Relaxed crystal structures

Li3InN2 (Ia-3), relaxed in r2SCAN:
{"group": "Ia-3", "cell": {"a": 10.093}, "sites": [["Li", "48e", 0.1492, 0.3892, 0.1149], ["In", "16c", 0.124, 0.124, 0.124], ["N", "8a", 0, 0, 0], ["N", "24d", 0.2492, 0, 0.25]]}

In3GaGe10N16 (P1), relaxed in r2SCAN:
{"group": "P1", "cell": {"a": 8.417, "b": 8.4, "c": 6.084, "alpha": 89.32, "beta": 89.71, "gamma": 119.7}, "sites": [["In", "1a", 0.3333, 0.6667, 0.21], ["In", "1a", 0.6794, 0.3314, 0.7083], ["In", "1a", 0.4981, 0.0818, 0.1656], ["Ga", "1a", 0.0827, 0.4938, 0.6715], ["Ge", "1a", 0.922, 0.4219, 0.1765], ["Ge", "1a", 0.5729, 0.4878, 0.1714], ["Ge", "1a", 0.4204, 0.902, 0.6732], ["Ge", "1a", 0.488, 0.5636, 0.6708], ["Ge", "1a", 0.1621, 0.2386, -0.0321], ["Ge", "1a", 0.7502, 0.9095, -0.0443], ["Ge", "1a", 0.0695, 0.8134, -0.0555], ["Ge", "1a", 0.2452, 0.1522, 0.474], ["Ge", "1a", 0.9172, 0.7413, 0.4564], ["Ge", "1a", 0.829, 0.0694, 0.451], ["N", "1a", -0.002, -0.0111, -0.0433], ["N", "1a", -0.003, -0.0102, 0.4637], ["N", "1a", 0.3372, 0.6584, 0.6143], ["N", "1a", 0.686, 0.355, 0.1045], ["N", "1a", 0.3179, 0.9237, 0.9249], ["N", "1a", 0.03, 0.3623, 0.9483], ["N", "1a", 0.619, 0.6494, 0.9313], ["N", "1a", 0.9536, 0.3256, 0.436], ["N", "1a", 0.3498, 0.006, 0.459], ["N", "1a", 0.655, 0.6128, 0.435], ["N", "1a", 0.3256, 0.2921, 0.2046], ["N", "1a", 0.6854, 0.9806, 0.2072], ["N", "1a", 1.0019, 0.6749, 0.2082], ["N", "1a", 0.3072, 0.3138, 0.7086], ["N", "1a", -0.0207, 0.6578, 0.7056], ["N", "1a", 0.6753, 0.9846, 0.7034]]}

Na3InN2 (Ia-3), relaxed in SCAN:
{"group": "Ia-3", "cell": {"a": 11.167}, "sites": [["Na", "48e", 0.1517, 0.3735, 0.1088], ["In", "16c", 0.1141, 0.1141, 0.1141], ["N", "8a", 0, 0, 0], ["N", "24d", 0.2131, 0, 0.25]]}

Li3InN2 (Ibam), relaxed in r2SCAN:
{"group": "Ibam", "cell": {"a": 5.085, "b": 10.067, "c": 5.312}, "sites": [["In", "4a", 0, 0, 0.25], ["Li", "4b", 0.5, 0, 0.25], ["Li", "8g", 0, 0.2659, 0.25], ["N", "8j", 0.2495, 0.123, 0]]}

Li6InN3 (C2/m), relaxed in r2SCAN:
{"group": "C2/m", "cell": {"a": 15.523, "b": 3.494, "c": 7.309, "beta": 102.99}, "sites": [["In", "4i", 0.0889, 0, 0.2958], ["N", "4i", -0.0001, 0.5, 0.2455], ["N", "4i", 0.1689, 0, 0.0759], ["N", "4i", 0.1663, 0, 0.5869], ["Li", "4i", 0.0736, 0.5, 0.019], ["Li", "4i", 0.0779, 0.5, 0.5674], ["Li", "4i", 0.0875, 0, 0.7926], ["Li", "4i", 0.2728, 0, 0.424], ["Li", "4i", 0.2748, 0, 0.7887], ["Li", "4i", 0.2005, 0.5, 0.9067]]}

Li6InN3 (P-1), relaxed in r2SCAN:
{"group": "P-1", "cell": {"a": 6.112, "b": 6.34, "c": 6.159, "alpha": 97.83, "beta": 60.93, "gamma": 111.25}, "sites": [["In", "2i", 0.1659, 0.8681, -0.0043], ["N", "2i", 0.2361, 0.2483, 0.0071], ["N", "2i", 0.0883, 0.7595, 0.3512], ["N", "2i", 0.4175, 0.7413, 0.6451], ["Li", "2i", 0.4033, 0.5872, -0.0676], ["Li", "2i", 0.1999, 0.1523, 0.3326], ["Li", "2i", 0.7143, 0.0268, 0.4654], ["Li", "2i", 0.9865, 0.408, 0.3233], ["Li", "2i", 0.2815, 0.3873, 0.6331], ["Li", "2i", 0.4276, 0.7329, 0.2999]]}

Li6InN3 (P63/m), relaxed in r2SCAN:
{"group": "P6_3/m", "cell": {"a": 6.463, "c": 6.324}, "sites": [["In", "2c", "1/3", "2/3", 0.25], ["N", "6h", 0.3853, 0.0146, 0.25], ["Li", "12i", 0.7115, 0.0984, 0.0817]]}

Li6InN3 (P-1), relaxed in r2SCANh:
{"group": "P-1", "cell": {"a": 7.148, "b": 5.649, "c": 6.428, "alpha": 61.47, "beta": 70.44, "gamma": 82.22}, "sites": [["In", "2i", 0.0241, 0.258, -0.0245], ["N", "2i", 0.2335, -0.0643, 0.0273], ["N", "2i", 0.8855, 0.3236, 0.3104], ["N", "2i", 0.3967, 0.3038, 0.3138], ["Li", "2i", 0.6328, 0.3891, -0.0168], ["Li", "2i", 0.1231, 0.1661, 0.4198], ["Li", "2i", 0.2071, 0.6103, 0.3842], ["Li", "2i", 0.6506, 0.0078, 0.3486], ["Li", "2i", 0.6139, 0.4473, 0.3321], ["Li", "2i", 0.3952, 1.0606, 0.1594]]}

Li9In2N5 (P-1), relaxed in r2SCANh:
{"group": "P-1", "cell": {"a": 9.33, "b": 6.294, "c": 6.297, "alpha": 76.82, "beta": 69.82, "gamma": 70.38}, "sites": [["In", "2i", 0.8723, 0.1421, 0.1636], ["In", "2i", 0.2921, 0.9521, 0.1288], ["N", "2i", 0.0632, 0.8388, 0.2232], ["N", "2i", 0.4605, 0.6447, 0.2359], ["N", "2i", 0.8341, 0.463, 0.258], ["N", "2i", 0.2389, 0.2608, 0.275], ["N", "2i", 0.6499, 0.0508, 0.2531], ["Li", "2i", 0.6858, 0.5614, 0.025], ["Li", "2i", 0.0618, 0.4867, 0.1388], ["Li", "2i", 0.487, 0.3297, 0.1558], ["Li", "2i", 0.4028, 1.036, 0.4108], ["Li", "2i", 0.8448, 0.7379, 0.3631], ["Li", "2i", 0.2353, 0.5576, 0.3713], ["Li", "2i", 0.6132, 0.3713, 0.4206], ["Li", "2i", 0.0157, 0.2154, 0.4326], ["Li", "2i", 0.6322, 0.7438, 0.2782]]}

Li9In2N5 (P-1), relaxed in r2SCAN:
{"group": "P-1", "cell": {"a": 9.356, "b": 6.313, "c": 6.319, "alpha": 76.76, "beta": 69.86, "gamma": 70.37}, "sites": [["In", "2i", 0.8725, 0.1421, 0.1638], ["In", "2i", 0.2919, 0.9523, 0.1291], ["N", "2i", 0.0632, 0.8372, 0.2232], ["N", "2i", 0.4609, 0.6438, 0.2355], ["N", "2i", 0.8337, 0.4635, 0.2587], ["N", "2i", 0.2383, 0.2614, 0.2754], ["N", "2i", 0.6496, 0.0505, 0.2539], ["Li", "2i", 0.6864, 0.5613, 0.0248], ["Li", "2i", 0.0612, 0.4877, 0.1397], ["Li", "2i", 0.488, 0.3296, 0.1547], ["Li", "2i", 0.4024, 0.0374, 0.4109], ["Li", "2i", 0.8444, 0.7383, 0.3627], ["Li", "2i", 0.2356, 0.5573, 0.3707], ["Li", "2i", 0.6135, 0.3709, 0.4211], ["Li", "2i", 0.0154, 0.2158, 0.433], ["Li", "2i", 0.6315, 0.7443, 0.2777]]}

Li6InN3 (P-1), relaxed in r2SCANh:
{"group": "P-1", "cell": {"a": 6.093, "b": 6.322, "c": 6.139, "alpha": 97.94, "beta": 60.9, "gamma": 111.27}, "sites": [["In", "2i", 0.1659, 0.8685, -0.0043], ["N", "2i", 0.2355, 0.2477, 0.0067], ["N", "2i", 0.0889, 0.759, 0.35], ["N", "2i", 0.4174, 0.7418, 0.6462], ["Li", "2i", 0.4026, 0.5878, -0.0653], ["Li", "2i", 0.2004, 0.1537, 0.3332], ["Li", "2i", 0.7143, 0.0269, 0.4664], ["Li", "2i", 0.986, 0.4075, 0.3237], ["Li", "2i", 0.2814, 0.388, 0.6342], ["Li", "2i", 0.428, 0.7326, 0.3009]]}

Li6InN3 (Cc), relaxed in r2SCAN:
{"group": "Cc", "cell": {"a": 11.973, "b": 10.692, "c": 6.116, "beta": 97.93}, "sites": [["In", "4a", 0.1875, 0.0866, 0.8125], ["In", "4a", 0.8115, 0.084, 0.7303], ["N", "4a", 0.1234, 0.0852, 0.1387], ["N", "4a", 0.1182, 0.2548, 0.6365], ["N", "4a", 0.1247, 0.4163, 0.1634], ["N", "4a", 0.8755, 0.0871, 0.4034], ["N", "4a", 0.8781, 0.2526, 0.9012], ["N", "4a", 0.875, 0.4186, 0.3778], ["Li", "4a", 0.188, 0.2289, 0.3458], ["Li", "4a", 0.1896, 0.382, 0.8633], ["Li", "4a", 0.8169, 0.232, 0.1967], ["Li", "4a", 0.8117, 0.3914, 0.6823], ["Li", "4a", 0.0477, 0.0856, 0.4494], ["Li", "4a", 0.0526, 0.252, 0.9553], ["Li", "4a", 0.1358, 0.4214, 0.5022], ["Li", "4a", 0.9521, 0.0863, 0.0923], ["Li", "4a", 0.9436, 0.2487, 0.5985], ["Li", "4a", 0.8746, 0.4167, 0.0419], ["Li", "4a", 0.0052, 0.316, 0.2939], ["Li", "4a", 1.0022, 0.4638, 0.762]]}

Li6InN3 (Pnma), relaxed in r2SCAN:
{"group": "Pnma", "cell": {"a": 7.306, "b": 3.495, "c": 15.118}, "sites": [["In", "4c", 0.3718, 0.75, 0.8385], ["N", "4c", 0.3666, 0.25, 0.7494], ["N", "4c", 0.1143, 0.75, 0.9186], ["N", "4c", 0.6252, 0.75, 0.9173], ["Li", "4c", 0.1016, 0.25, 0.8193], ["Li", "4c", 0.6486, 0.25, 0.8326], ["Li", "4c", 0.8677, 0.75, 0.838], ["Li", "4c", 0.4126, 0.75, 0.0204], ["Li", "4c", 0.7764, 0.75, 0.026], ["Li", "4c", 0.9326, 0.25, 0.9503]]}
